Relaxed surfaces of MgSb (P4/nmm)

Miller indices refer to the conventional cell with roughly a = 4.3 Å, c = 9.8 Å. A slab's termination, or an adsorbate's site, needn't be the most stable one. Unless it was free, the lattice is the bulk crystal's, which may come from another functional.

A (103) slab (16 Mg and 16 Sb atoms), relaxed in r2SCAN with the first 12 atoms held:
32
Lattice="4.3248 0 0 0 16.9783 0 0 0 25.5342" pbc="T T F"
Mg 1.081 8.251 10.996
Mg 3.244 2.932 11.4
Sb 1.081 11.421 11.4
Sb 3.244 5.809 11.457
Sb 1.081 15.381 12.739
Mg 1.081 1.28 12.795
Sb 3.244 9.769 12.795
Mg 3.244 12.94 13.199
Mg 1.081 4.946 13.786
Sb 3.244 2.504 14.246
Sb 1.081 8.116 14.19
Mg 3.244 16.606 14.19
Mg 1.081 7.914 7.005
Sb 1.081 5.042 7.192
Sb 1.081 13.753 7.606
Mg 3.244 3.262 8.204
Sb 3.244 9.163 8.204
Mg 1.081 11.112 8.559
Mg 3.244 6.393 8.664
Sb 3.244 13.876 9.502
Sb 1.081 1.684 9.808
Mg 1.081 4.676 10.069
Mg 3.244 16.438 10.742
Mg 3.244 10.317 15.647
Mg 1.081 15.081 15.649
Sb 1.081 12.223 15.888
Sb 3.244 7.529 16.124
Mg 1.081 1.652 16.545
Sb 1.081 4.799 16.792
Sb 3.244 16.311 17.043
Mg 3.244 13.468 17.15
Sb 3.244 3.442 18.154

A (001) slab (8 Mg and 8 Sb atoms), relaxed in r2SCAN:
16
Lattice="4.3248 0 0 0 8.6497 0 0 0 25.271" pbc="T T F"
Sb 3.244 5.58 6.483
Sb 1.081 7.488 7.035
Mg 1.081 5.157 8.688
Mg 1.081 8.018 9.876
Sb 3.244 5.499 10.712
Sb 3.244 1.052 10.843
Mg 3.244 3.285 12.496
Mg 1.081 5.41 12.571
Mg 3.244 7.564 12.7
Mg 1.081 1.04 12.775
Sb 1.081 3.272 14.428
Sb 1.081 7.475 14.559
Mg 3.244 4.957 15.395
Mg 3.244 7.817 16.583
Sb 3.244 5.487 18.236
Sb 1.081 7.394 18.788
